Relaxed structures from a DFT study of an adatom of Al on free-standing monolayer 2H-MoTe2

They can include metastable forms and reference structures, such as a clean host or a free molecule. Learned potentials proposed many of the starting structures, and made any amorphous part.

A slab (AlMo36Te72, net moment 1 μB), relaxed in rev-vdW-DF2:
109
Lattice="21.2289 0 0 -10.6145 18.3848 0 0 0 20" pbc="T T F"
Te 0.009 2.045 7.182
Te 3.54 2.043 7.179
Te 7.078 2.043 7.168
Te 10.616 2.044 7.18
Te 14.147 2.045 7.183
Te 17.693 2.028 7.247
Te -1.763 5.098 7.19
Te 1.773 5.105 7.179
Te 5.311 5.106 7.164
Te 8.846 5.106 7.165
Te 12.384 5.104 7.179
Te 15.92 5.097 7.191
Te -3.536 8.162 7.18
Te 0.003 8.171 7.169
Te 3.541 8.169 7.167
Te 7.078 8.168 7.164
Te 10.616 8.168 7.167
Te 14.154 8.17 7.169
Te -5.306 11.234 7.171
Te -1.766 11.234 7.172
Te 1.771 11.233 7.169
Te 5.311 11.233 7.178
Te 8.846 11.232 7.177
Te 12.386 11.232 7.169
Te -7.081 14.302 7.18
Te -3.536 14.3 7.172
Te 0.009 14.302 7.18
Te 3.549 14.298 7.19
Te 7.079 14.29 7.181
Te 10.607 14.297 7.189
Te -8.848 17.369 7.19
Te -5.304 17.362 7.169
Te -1.768 17.363 7.17
Te 1.776 17.37 7.191
Te 5.32 17.369 7.247
Te 8.835 17.369 7.246
Mo 0.027 0.034 9.012
Mo 3.552 -0.002 8.986
Mo 7.078 0 8.978
Mo 10.604 -0.001 8.987
Mo 14.129 0.036 9.013
Mo -1.721 3.067 9.012
Mo 1.773 3.064 8.994
Mo 5.314 3.068 8.978
Mo 8.842 3.069 8.978
Mo 12.383 3.064 8.995
Mo 15.878 3.066 9.013
Mo 0.008 6.137 8.986
Mo 3.548 6.128 8.978
Mo 7.078 6.127 8.975
Mo 10.61 6.128 8.978
Mo 14.148 6.137 8.987
Mo 17.693 6.121 8.995
Mo -5.308 9.191 8.981
Mo -1.764 9.191 8.981
Mo 1.773 9.191 8.978
Mo 5.312 9.185 8.977
Mo 8.846 9.184 8.977
Mo 12.384 9.19 8.978
Mo 3.535 12.244 8.986
Mo 10.622 12.244 8.985
Mo -3.536 12.256 8.979
Mo 0.005 12.253 8.981
Mo 7.079 12.252 8.993
Mo 14.152 12.252 8.981
Mo -5.304 15.323 8.981
Mo -1.768 15.323 8.981
Mo 1.777 15.323 8.995
Mo 5.329 15.278 9.012
Mo 8.829 15.279 9.011
Mo 12.378 15.322 8.994
Mo 17.692 -0.002 9.073
Te 3.556 2.046 10.791
Te 7.078 2.044 10.787
Te 10.6 2.046 10.792
Te 0.037 2.061 10.835
Te 14.119 2.061 10.837
Te 17.694 2.114 10.811
Te -1.75 5.129 10.804
Te 1.784 5.118 10.792
Te 5.314 5.108 10.787
Te 8.842 5.109 10.788
Te 12.373 5.118 10.793
Te 15.907 5.129 10.804
Te -3.536 8.176 10.791
Te 0.007 8.179 10.792
Te 3.543 8.169 10.786
Te 7.078 8.164 10.787
Te 10.615 8.168 10.787
Te 14.151 8.179 10.793
Te -5.304 11.235 10.788
Te -1.768 11.235 10.788
Te 1.766 11.226 10.793
Te 5.305 11.217 10.791
Te 8.852 11.217 10.791
Te 12.391 11.225 10.792
Te -7.07 14.295 10.79
Te -3.536 14.297 10.788
Te -0.003 14.295 10.791
Te 3.529 14.271 10.803
Te 7.079 14.257 10.834
Te 10.628 14.271 10.803
Te 5.246 17.324 10.811
Te 8.911 17.324 10.81
Te -8.815 17.364 10.803
Te -5.295 17.361 10.793
Te -1.777 17.361 10.793
Te 1.742 17.365 10.804
Al 7.081 18.383 12.836

A slab (AlMo36Te72, charge -1), relaxed in r2SCAN+rVV10:
109
Lattice="21.2375 0 0 -10.6187 18.3922 0 0 0 20" pbc="T T F"
Te 10.66 14.244 7.233
Te 3.512 2.04 7.306
Te 7.062 2.04 7.29
Te 10.622 2.042 7.274
Te -0.02 2.084 7.301
Te 14.178 2.055 7.292
Te 17.701 2.11 7.256
Te -1.775 5.128 7.303
Te 1.771 5.111 7.3
Te 5.304 5.104 7.278
Te 8.847 5.104 7.271
Te 12.39 5.109 7.27
Te 15.928 5.129 7.276
Te -3.532 8.189 7.266
Te 0.001 8.178 7.274
Te 3.538 8.179 7.27
Te 7.078 8.173 7.274
Te 10.623 8.168 7.265
Te 14.169 8.174 7.268
Te -5.292 11.234 7.262
Te -1.766 11.245 7.27
Te 1.767 11.241 7.274
Te 5.307 11.243 7.272
Te 8.861 11.236 7.289
Te 12.413 11.221 7.284
Te -7.065 14.283 7.274
Te -3.548 14.312 7.289
Te -0.004 14.311 7.273
Te 3.526 14.299 7.264
Te 7.081 14.301 7.302
Te -5.341 17.376 7.291
Te -1.777 17.374 7.275
Te 1.778 17.373 7.279
Te 5.337 17.374 7.32
Te -8.925 17.348 7.406
Te 8.842 17.348 7.435
Mo 3.553 0.022 9.107
Mo 10.614 0 9.067
Mo 14.149 0.011 9.077
Mo 17.641 0.184 9.108
Mo 1.764 3.08 9.109
Mo 5.293 3.072 9.085
Mo 8.849 3.063 9.066
Mo 12.389 3.073 9.067
Mo 15.95 3.106 9.087
Mo 19.437 3.094 9.108
Mo 3.551 6.147 9.073
Mo 7.077 6.125 9.065
Mo 10.618 6.129 9.062
Mo 14.156 6.139 9.065
Mo -3.555 6.169 9.074
Mo 0.004 6.152 9.084
Mo -5.296 9.201 9.064
Mo -1.766 9.204 9.067
Mo 1.767 9.197 9.067
Mo 5.303 9.197 9.064
Mo 8.859 9.179 9.064
Mo 12.398 9.173 9.064
Mo -7.037 12.241 9.073
Mo 7.069 12.24 9.074
Mo 10.655 12.243 9.081
Mo -3.536 12.253 9.067
Mo -0.004 12.266 9.066
Mo 3.529 12.264 9.068
Mo 8.96 15.118 9.103
Mo 12.393 15.17 9.101
Mo -5.325 15.33 9.083
Mo -1.769 15.333 9.069
Mo 1.766 15.319 9.07
Mo 5.26 15.286 9.086
Mo -3.548 18.382 9.076
Mo -0.017 0.171 9.173
Te -8.85 17.299 10.838
Te 8.77 17.298 10.798
Te 7.08 2.043 10.861
Te 10.621 2.043 10.858
Te 3.544 2.057 10.903
Te 14.16 2.058 10.861
Te 5.315 5.12 10.87
Te 8.85 5.108 10.856
Te 12.386 5.113 10.858
Te 15.917 5.146 10.873
Te -1.789 5.166 10.872
Te 1.787 5.151 10.876
Te -3.536 8.199 10.87
Te 0.001 8.195 10.871
Te 3.542 8.189 10.864
Te 7.08 8.174 10.852
Te 10.623 8.165 10.86
Te 14.168 8.175 10.859
Te -5.287 11.226 10.872
Te -1.764 11.246 10.862
Te 1.765 11.241 10.859
Te 5.302 11.233 10.863
Te 8.856 11.219 10.855
Te 12.419 11.205 10.86
Te -7.043 14.255 10.897
Te -3.536 14.303 10.857
Te -0.004 14.307 10.862
Te 3.511 14.289 10.885
Te 7.059 14.269 10.872
Te -5.303 17.368 10.886
Te -1.767 17.371 10.865
Te 1.767 17.371 10.861
Te 5.298 17.369 10.859
Te 17.673 2.131 10.956
Te -0.019 2.195 10.98
Te 10.663 14.206 10.965
Al 10.532 18.3 12.767

A slab (AlMo36Te72, charge -1, net moment 2 μB), relaxed in rev-vdW-DF2:
109
Lattice="21.2289 0 0 -10.6145 18.3848 0 0 0 20" pbc="T T F"
Te 3.541 2.049 7.206
Te 7.074 2.045 7.205
Te 10.615 2.043 7.192
Te 14.155 2.047 7.205
Te 17.684 2.063 7.195
Te -1.773 5.103 7.221
Te 1.77 5.097 7.225
Te 5.308 5.104 7.208
Te 8.844 5.106 7.197
Te 12.383 5.107 7.194
Te 15.919 5.108 7.21
Te -3.539 8.174 7.195
Te 0 8.167 7.201
Te 3.537 8.171 7.198
Te 7.076 8.172 7.19
Te 10.614 8.169 7.193
Te 14.153 8.172 7.189
Te -5.305 11.234 7.198
Te -1.771 11.235 7.202
Te 1.768 11.234 7.201
Te 5.305 11.235 7.203
Te 8.849 11.232 7.207
Te 12.383 11.231 7.209
Te -7.082 14.297 7.217
Te -3.544 14.303 7.201
Te -0.002 14.301 7.201
Te 3.54 14.301 7.199
Te 7.08 14.298 7.218
Te 10.622 14.283 7.198
Te -5.32 17.37 7.229
Te -1.771 17.364 7.201
Te 1.771 17.364 7.203
Te 5.317 17.369 7.229
Te -0.005 2.03 7.275
Te -8.864 17.365 7.283
Te 8.847 17.363 7.298
Mo 7.088 0.008 9.013
Mo 10.613 0.009 9.004
Mo 14.142 0.011 9.013
Mo 3.551 0.056 9.042
Mo 17.654 0.089 9.04
Mo 1.813 3.057 9.041
Mo 5.306 3.062 9.021
Mo 8.851 3.061 9.004
Mo 12.378 3.065 9.004
Mo 15.925 3.064 9.021
Mo 19.407 3.068 9.039
Mo -3.544 6.146 9.012
Mo -0.004 6.138 9.021
Mo 3.546 6.14 9.012
Mo 7.079 6.139 9.003
Mo 10.615 6.129 9
Mo 14.144 6.141 9.003
Mo -1.768 9.187 9.007
Mo 1.766 9.189 9.007
Mo 5.311 9.184 9.004
Mo 8.843 9.182 9.003
Mo 12.388 9.179 9.003
Mo 15.918 9.188 9.003
Mo -7.067 12.247 9.012
Mo 7.076 12.245 9.012
Mo -3.54 12.264 9.007
Mo -0.001 12.257 9.005
Mo 3.531 12.265 9.007
Mo 10.616 12.259 9.02
Mo 8.883 15.236 9.039
Mo -5.306 15.308 9.022
Mo -1.774 15.318 9.008
Mo 1.772 15.313 9.008
Mo 5.297 15.305 9.022
Mo 12.362 15.26 9.039
Mo 0.004 0.014 9.104
Te 7.091 2.048 10.819
Te 10.615 2.045 10.814
Te -0.006 2.125 10.845
Te 14.138 2.05 10.819
Te -1.786 5.135 10.826
Te 1.782 5.131 10.824
Te 5.319 5.119 10.815
Te 8.848 5.108 10.806
Te 12.38 5.109 10.808
Te 15.908 5.122 10.812
Te -3.543 8.183 10.817
Te -0.001 8.181 10.821
Te 3.541 8.18 10.816
Te 7.077 8.171 10.815
Te 10.614 8.165 10.809
Te 14.152 8.172 10.815
Te -5.3 11.226 10.815
Te -1.769 11.235 10.81
Te 1.766 11.235 10.812
Te 5.3 11.227 10.81
Te 8.843 11.216 10.815
Te 12.389 11.215 10.813
Te -7.061 14.269 10.83
Te -3.531 14.296 10.823
Te -0.002 14.298 10.812
Te 3.527 14.294 10.826
Te 7.06 14.269 10.829
Te -8.784 17.317 10.834
Te 8.769 17.316 10.815
Te -5.285 17.365 10.821
Te -1.761 17.363 10.814
Te 1.761 17.363 10.812
Te 5.282 17.365 10.82
Te 3.571 2.068 10.87
Te 17.655 2.081 10.879
Te 10.622 14.249 10.874
Al 10.582 18.361 12.811

A slab (AlMo36Te72, charge -2, net moment 1 μB), relaxed in rev-vdW-DF2:
109
Lattice="21.2289 0 0 -10.6145 18.3848 0 0 0 20" pbc="T T F"
Te 17.637 2.074 7.138
Te 3.543 2.036 7.323
Te 7.079 2.039 7.334
Te 10.628 2.031 7.329
Te 14.174 2.045 7.349
Te 1.788 5.113 7.332
Te 5.314 5.093 7.349
Te 8.855 5.098 7.333
Te 12.394 5.101 7.316
Te -3.528 8.159 7.319
Te 0.003 8.18 7.312
Te 3.536 8.174 7.34
Te 7.08 8.169 7.322
Te 10.627 8.167 7.333
Te 14.17 8.166 7.329
Te -5.307 11.237 7.332
Te -1.776 11.232 7.342
Te 1.764 11.238 7.328
Te 5.303 11.236 7.34
Te 8.86 11.236 7.349
Te 12.388 11.235 7.335
Te -3.553 14.308 7.331
Te -0.001 14.307 7.343
Te 3.531 14.292 7.311
Te 7.081 14.28 7.333
Te 10.623 14.298 7.323
Te -1.771 17.362 7.332
Te 1.785 17.361 7.319
Te -1.737 5.059 7.418
Te 15.93 5.087 7.35
Te -7.098 14.313 7.362
Te -8.904 17.397 7.404
Te -5.33 17.375 7.362
Te 5.366 17.359 7.419
Te -0.037 2.083 7.462
Te 8.793 17.375 7.461
Mo 7.085 0.007 9.146
Mo 14.124 0.002 9.143
Mo 8.857 3.05 9.137
Mo 12.379 3.077 9.136
Mo 3.548 6.134 9.146
Mo 7.092 6.135 9.137
Mo 10.632 6.118 9.134
Mo 14.139 6.126 9.136
Mo -3.553 6.153 9.143
Mo -5.29 9.19 9.137
Mo -1.764 9.175 9.14
Mo 1.748 9.205 9.141
Mo 5.318 9.186 9.137
Mo 8.847 9.176 9.137
Mo 12.402 9.19 9.137
Mo 7.077 12.245 9.146
Mo 14.151 12.246 9.146
Mo -3.548 12.272 9.14
Mo 0 12.256 9.138
Mo 3.516 12.269 9.141
Mo -1.787 15.321 9.14
Mo 1.787 15.325 9.14
Mo 0.01 18.371 9.136
Mo 3.528 0.042 9.176
Mo 21.218 0.006 9.248
Mo 17.669 0.312 9.172
Mo 19.178 2.931 9.172
Mo 5.307 3.031 9.155
Mo 16.016 3.009 9.155
Mo 1.895 3.109 9.17
Mo 0.089 6.196 9.155
Mo 10.643 12.273 9.155
Mo 5.291 15.209 9.155
Mo 8.871 15.19 9.171
Mo -5.309 15.322 9.156
Mo 12.342 15.307 9.176
Te 10.629 2.032 10.942
Te 14.157 2.046 10.941
Te -0.036 2.184 10.924
Te -1.753 5.093 10.895
Te 5.325 5.107 10.941
Te 8.859 5.1 10.938
Te 15.921 5.101 10.94
Te 3.54 8.183 10.941
Te 10.627 8.163 10.938
Te 14.169 8.164 10.943
Te -5.301 11.229 10.949
Te -1.774 11.233 10.936
Te 5.298 11.227 10.941
Te 8.854 11.22 10.941
Te 0 14.305 10.936
Te 8.706 17.323 10.925
Te -1.76 17.361 10.949
Te 5.329 17.356 10.893
Te 7.096 2.042 10.956
Te 3.572 2.054 11.02
Te 1.805 5.145 10.982
Te 12.391 5.103 10.953
Te -3.533 8.166 10.96
Te 0.003 8.196 10.978
Te 7.081 8.168 10.951
Te 1.762 11.239 10.951
Te 12.394 11.219 10.956
Te 7.062 14.249 10.982
Te -7.076 14.285 10.956
Te -3.539 14.3 10.96
Te 3.518 14.284 10.979
Te 10.623 14.265 11.021
Te -8.815 17.346 11.003
Te -5.294 17.371 10.956
Te 1.776 17.361 10.959
Te 17.614 2.087 11.208
Al 21.064 0.095 12.862
